Relaxed crystal structures

MoSeS (Pnma), relaxed in r2SCAN+D4:
{"group": "Pnma", "cell": {"a": 12.978, "b": 3.239, "c": 5.601}, "sites": [["Mo", "4c", 0.2497, 0.25, 0.0725], ["S", "4c", 0.1338, 0.25, 0.4062], ["Se", "4c", 0.3813, 0.25, 0.4054]]}

SiSeS (P21/c), relaxed in r2SCAN+D4:
{"group": "P2_1/c", "cell": {"a": 6.693, "b": 7.714, "c": 6.18, "beta": 108.01}, "sites": [["Si", "4e", 0.1258, 0.1316, 0.1223], ["Se", "4e", 0.2668, 0.1307, 0.5093], ["S", "4e", 0.2085, 0.6142, 0.5142]]}

SiSeS (Ima2), relaxed in r2SCAN+D4:
{"group": "Ima2", "cell": {"a": 5.669, "b": 9.89, "c": 5.741}, "sites": [["Si", "4a", 0, 0, 0], ["S", "4b", 0.25, 0.1103, 0.2045], ["Se", "4b", 0.25, 0.8734, 0.7806]]}

GeSeS (P21/c), relaxed in r2SCAN+D4:
{"group": "P2_1/c", "cell": {"a": 6.254, "b": 8.486, "c": 6, "beta": 100.02}, "sites": [["Ge", "4e", 0.1257, 0.1389, 0.1253], ["Se", "4e", 0.2513, 0.6064, 0.508], ["S", "4e", 0.2515, 0.1405, 0.4959]]}

SiSeS (P21/c), relaxed in r2SCAN+D4:
{"group": "P2_1/c", "cell": {"a": 6.316, "b": 8.242, "c": 5.859, "beta": 101.52}, "sites": [["Si", "4e", 0.1194, 0.1386, 0.1162], ["Se", "4e", 0.2429, 0.6054, 0.5116], ["S", "4e", 0.2417, 0.1473, 0.484]]}

Bi2Se2S (R-3m), relaxed in r2SCAN+D4:
{"group": "R-3m", "cell": {"a": 4.1, "c": 29.18}, "sites": [["S", "3a", 0, 0, 0], ["Bi", "6c", 0, 0, 0.3959], ["Se", "6c", 0, 0, 0.2169]]}
